Relaxed surfaces of GaIn4Sc15Ru20 (I4/m)

Miller indices refer to the conventional cell with roughly a = 14.2 Å, c = 6.4 Å. A slab's termination, or an adsorbate's site, needn't be the most stable one. Unless it was free, the lattice is the bulk crystal's, which may come from another functional.

A (110) slab (2 Ga, 8 In, 40 Ru and 30 Sc atoms, net moment 3.8 μB), relaxed in r2SCAN with the first 40 atoms held:
80
Lattice="6.369 0 0 3.1845 10.0673 0 0 0 34.034" pbc="T T F"
Ru 1.553 0.981 12.546
Ru 4.816 0.981 12.546
Sc 3.184 6.049 12.497
In 6.369 6.083 12.507
Sc 3.184 3.01 13.505
Sc 6.369 3.013 13.504
Ru 4.737 8.107 13.526
Ru 8 8.107 13.526
Ga 0 0 14.507
Sc 3.184 0 14.507
Ru 1.592 5.034 14.507
Ru 4.777 5.034 14.507
Ru 1.553 1.96 15.488
Ru 4.816 1.96 15.488
Sc 3.184 7.054 15.51
Sc 6.369 7.057 15.509
In 3.184 3.984 16.507
Sc 6.369 4.019 16.517
Ru 4.737 9.086 16.467
Ru 8 9.086 16.467
Sc 3.184 1.002 17.517
Sc 6.369 1.003 17.52
Ru 4.771 6.033 17.52
Ru 7.967 6.033 17.52
Ru 1.586 3.013 18.541
Ru 4.783 3.013 18.541
Sc 3.184 8.057 18.526
In 6.369 8.068 18.491
Ru 1.592 0 19.54
Ru 4.777 0 19.54
Sc 3.184 5.034 19.54
Sc 6.369 5.034 19.54
Ru 4.783 7.055 20.54
Ru 7.955 7.055 20.54
Sc 3.184 2.01 20.555
In 6.369 2 20.59
Ru 1.598 4.035 21.561
Ru 4.771 4.035 21.561
Sc 3.184 9.065 21.564
Sc 6.369 9.065 21.561
Sc 6.369 0.882 7.51
Sc 3.184 1.417 7.642
Ru 5.158 5.511 7.581
Ru 7.58 5.511 7.581
In 3.184 7.851 8.259
Ru 1.314 3.141 8.44
Ru 5.055 3.141 8.44
Sc 6.369 7.98 8.393
Ru 4.774 10.044 9.271
Ru 7.964 10.044 9.271
Sc 3.184 4.965 9.502
Sc 6.369 5.063 9.844
Ru 4.767 7.073 10.406
Ru 7.971 7.073 10.406
Sc 6.369 1.946 10.528
In 3.184 1.968 10.48
Ru 1.628 3.985 11.545
Ru 4.741 3.985 11.545
Sc 3.184 9.045 11.466
Sc 6.369 9.073 11.457
Ru 1.591 1.019 22.578
Ru 4.778 1.019 22.578
In 3.184 6.072 22.615
Sc 6.369 6.05 22.598
Sc 6.369 3.022 23.521
Sc 3.184 3.067 23.524
Ru 4.802 8.066 23.724
Ru 7.936 8.066 23.724
Ga 6.369 10.043 24.205
Sc 6.369 0.05 24.518
Ru 1.605 5.024 24.749
Ru 4.764 5.024 24.749
Ru 1.855 1.792 25.604
Ru 4.514 1.792 25.604
Sc 3.184 7.118 25.563
Sc 6.369 6.978 25.669
Ru 5.171 9.48 26.375
Ru 7.567 9.48 26.375
In 6.369 3.605 26.46
Sc 3.184 3.889 26.557

A (110) slab (2 Ga, 8 In, 40 Ru and 30 Sc atoms, net moment 5 μB), relaxed in r2SCAN with the first 40 atoms held:
80
Lattice="6.369 0 0 3.1845 10.0673 0 0 0 34.0355" pbc="T T F"
Ga 0 0 12.484
Sc 3.184 0 12.484
Ru 1.592 5.034 12.484
Ru 4.777 5.034 12.484
Ru 1.553 1.96 13.465
Ru 4.816 1.96 13.465
Sc 3.184 7.054 13.486
Sc 6.369 7.057 13.486
Ru 4.737 9.086 14.444
Ru 8 9.086 14.444
In 3.184 3.984 14.483
Sc 6.369 4.019 14.494
Sc 3.184 1.002 15.494
Sc 6.369 1.003 15.497
Ru 4.771 6.033 15.496
Ru 7.967 6.033 15.496
Ru 1.586 3.013 16.518
Ru 4.783 3.013 16.518
Sc 3.184 8.057 16.502
In 6.369 8.068 16.468
Ru 1.592 0 17.517
Ru 4.777 0 17.517
Sc 3.184 5.034 17.517
Sc 6.369 5.034 17.517
Sc 3.184 2.01 18.532
Ru 4.783 7.055 18.516
Ru 7.955 7.055 18.516
In 6.369 2 18.567
Ru 1.598 4.035 19.538
Ru 4.771 4.035 19.538
Sc 3.184 9.065 19.54
Sc 6.369 9.065 19.538
Sc 6.369 6.049 20.541
Ru 1.632 0.981 20.591
Ru 4.737 0.981 20.591
In 3.184 6.083 20.551
Sc 3.184 3.013 21.548
Sc 6.369 3.01 21.549
Ru 4.816 8.107 21.57
Ru 7.922 8.107 21.57
Sc 3.184 4.911 7.506
Sc 6.369 5.444 7.633
Ru 4.396 9.564 7.597
Ru 8.342 9.564 7.597
In 3.184 1.812 8.304
Sc 6.369 1.945 8.404
Ru 4.495 7.186 8.429
Ru 8.242 7.186 8.429
Ru 1.593 4.014 9.271
Ru 4.776 4.014 9.271
Sc 6.369 9.008 9.509
Sc 3.184 9.108 9.869
In 6.369 6.046 10.446
Ru 1.578 1.017 10.457
Ru 4.791 1.017 10.457
Sc 3.184 5.986 10.513
Sc 6.369 3.027 11.442
Sc 3.184 2.996 11.452
Ru 4.791 8.054 11.558
Ru 7.947 8.054 11.558
Ru 4.805 5.063 22.516
Ru 7.932 5.063 22.516
Sc 0 0 22.578
Ga 3.184 0.002 22.587
Sc 3.184 7.09 23.506
Sc 6.369 7.054 23.543
Ru 1.606 1.945 23.627
Ru 4.763 1.945 23.627
Sc 3.184 4.008 24.279
In 6.369 4.049 24.551
Ru 4.826 9.065 24.657
Ru 7.912 9.065 24.657
Sc 3.184 0.959 25.507
Sc 6.369 1.076 25.576
Ru 4.542 5.889 25.616
Ru 8.196 5.889 25.616
Ru 1.99 3.461 26.471
Ru 4.379 3.461 26.471
Sc 6.369 7.663 26.483
In 3.184 8.065 26.559

A (101) slab (2 Ga, 8 In, 40 Ru and 30 Sc atoms, net moment 6.7 μB), relaxed in r2SCAN with the first 32 atoms held:
80
Lattice="10.559 0 0 0.9604 10.5152 0 0 0 25.9544" pbc="T T F"
Sc 0.956 2.797 10.943
Ru 6.234 2.799 10.937
Ru 1.427 8.125 10.919
In 6.76 8.071 10.963
Ru 9.155 1.535 11.484
Sc 3.832 1.574 11.525
Ru 4.329 6.843 11.527
Sc 9.604 6.844 11.532
Ru 1.401 0.341 12.051
Sc 6.728 0.345 12.111
In 1.907 5.65 12.118
Ru 7.204 5.598 12.115
Sc 4.799 4.381 12.691
Ru 10.079 4.381 12.691
Ru 5.279 9.639 12.691
Sc 10.559 9.639 12.691
In 7.692 3.112 13.264
Ru 2.394 3.164 13.267
Sc 2.87 8.417 13.271
Ru 8.198 8.421 13.331
Sc 10.554 1.918 13.849
Ru 5.27 1.919 13.855
Sc 5.767 7.188 13.857
Ru 11.002 7.227 13.897
In 2.838 0.691 14.419
Ru 3.365 5.963 14.445
Sc 8.642 5.964 14.438
Ru 8.171 0.636 14.463
Sc 0.956 4.739 15.018
Ru 6.248 4.725 15.011
Ru 1.377 9.958 15.029
Sc 6.726 9.984 15.017
Ru 0.597 0.53 7.466
In 9.594 4.789 7.484
Sc 4.638 10.231 7.522
Ru 4.971 5.261 7.637
Sc 1.915 3.576 8.036
Ru 7.094 4.05 8.109
Sc 7.454 8.633 8.174
Ru 2.519 9.013 8.24
In 4.822 2.473 8.545
Ru 10.171 2.379 8.609
Ru 5.053 7.604 8.559
Sc 10.593 7.782 8.657
Sc 7.723 1.257 9.135
Ru 8.156 6.398 9.141
Ru 2.322 1.19 9.15
Sc 2.833 6.427 9.296
Ru 6.22 10.501 9.621
Ru 0.499 5.256 9.697
Ga 11.438 10.473 9.936
Sc 5.767 5.296 10.005
Ru 9.121 9.291 10.226
Ru 3.339 4.008 10.285
Sc 8.633 4.008 10.421
Sc 3.894 9.283 10.461
Sc 3.805 3.513 15.548
Ga 9.579 8.767 15.536
Ru 9.135 3.508 15.663
Ru 4.331 8.765 15.687
Sc 6.769 2.305 16.016
Sc 1.908 7.51 15.99
Ru 1.434 2.272 16.294
Ru 7.268 7.574 16.29
Ru 4.347 1.048 16.843
Sc 9.542 0.97 16.805
Ru 10.103 6.385 16.785
In 4.867 6.288 16.854
Sc 7.69 5.082 17.283
Sc 2.888 10.349 17.266
Ru 8.051 10.345 17.321
Ru 2.403 5.251 17.425
Ru 11.233 8.965 17.675
Ru 5.222 3.627 17.802
In 10.612 3.988 17.896
Sc 5.695 9.064 17.919
Ru 2.865 7.774 18.24
Sc 8.911 8.064 18.299
Sc 2.929 2.861 18.437
Ru 5.917 1.479 18.666

A (100) slab (2 Ga, 8 In, 40 Ru and 30 Sc atoms, net moment 5.4 μB), relaxed in r2SCAN with the first 32 atoms held:
80
Lattice="6.369 0 0 0 14.2373 0 0 0 29.0817" pbc="T T F"
In 0 5.715 12.417
Sc 3.184 5.698 12.386
Sc 0 12.816 12.369
Sc 3.184 12.817 12.367
Ru 1.592 3.559 13.089
Ru 4.777 3.559 13.089
Ru 1.592 10.678 13.089
Ru 4.777 10.678 13.089
Sc 0 1.421 13.793
In 3.184 1.403 13.761
Sc 0 8.539 13.811
Sc 3.184 8.54 13.809
Ru 1.586 13.515 14.513
Ru 4.783 13.515 14.513
Ru 1.632 6.426 14.569
Ru 4.737 6.426 14.569
Sc 0 4.281 15.228
Sc 3.184 4.279 15.227
In 0 11.35 15.245
Sc 3.184 11.382 15.228
Ru 1.598 2.135 15.926
Ru 4.771 2.135 15.926
Ru 1.632 9.199 15.956
Ru 4.737 9.199 15.956
Sc 0 0 16.649
Sc 3.184 0 16.649
Sc 0 7.119 16.649
Ga 3.184 7.119 16.649
Ru 1.632 5.039 17.341
Ru 4.737 5.039 17.341
Ru 1.598 12.102 17.371
Ru 4.771 12.102 17.371
Ru 1.206 13.933 7.64
Ru 5.163 13.933 7.64
Sc 0 11.436 8.133
In 3.184 3.846 8.193
Sc 0 4.153 8.159
Sc 3.184 11.301 8.158
Ru 1.331 1.918 8.769
Ru 5.038 1.918 8.769
Ru 1.471 9.356 8.798
Ru 4.898 9.356 8.798
Sc 3.184 7.181 9.455
Sc 3.184 0.017 9.574
Sc 0 7.14 9.626
Ga 0 14.145 9.878
Ru 1.598 4.986 10.11
Ru 4.771 4.986 10.11
Ru 1.587 12.136 10.153
Ru 4.782 12.136 10.153
In 3.184 9.992 10.94
Sc 3.184 2.829 11.002
Sc 0 2.891 11.009
Sc 0 9.993 10.984
Ru 1.59 0.715 11.646
Ru 4.779 0.715 11.646
Ru 1.616 7.821 11.608
Ru 4.753 7.821 11.608
Sc 3.184 2.826 18.017
Sc 0 9.959 17.97
In 0 2.879 18.064
Sc 3.184 9.957 18.069
Ru 1.583 7.858 18.779
Ru 4.786 7.858 18.779
Ru 1.606 0.709 18.947
Ru 4.763 0.709 18.947
Sc 3.184 5.85 19.172
Sc 0 5.624 19.443
Sc 0 12.772 19.505
In 3.184 12.64 19.653
Ru 1.358 10.452 20.187
Ru 5.011 10.452 20.187
Ru 1.872 3.715 20.258
Ru 4.497 3.715 20.258
Sc 3.184 1.357 20.848
Sc 0 1.87 20.767
Sc 3.184 8.53 20.894
In 0 8.125 21.124
Ru 1.97 5.908 21.488
Ru 4.399 5.908 21.488
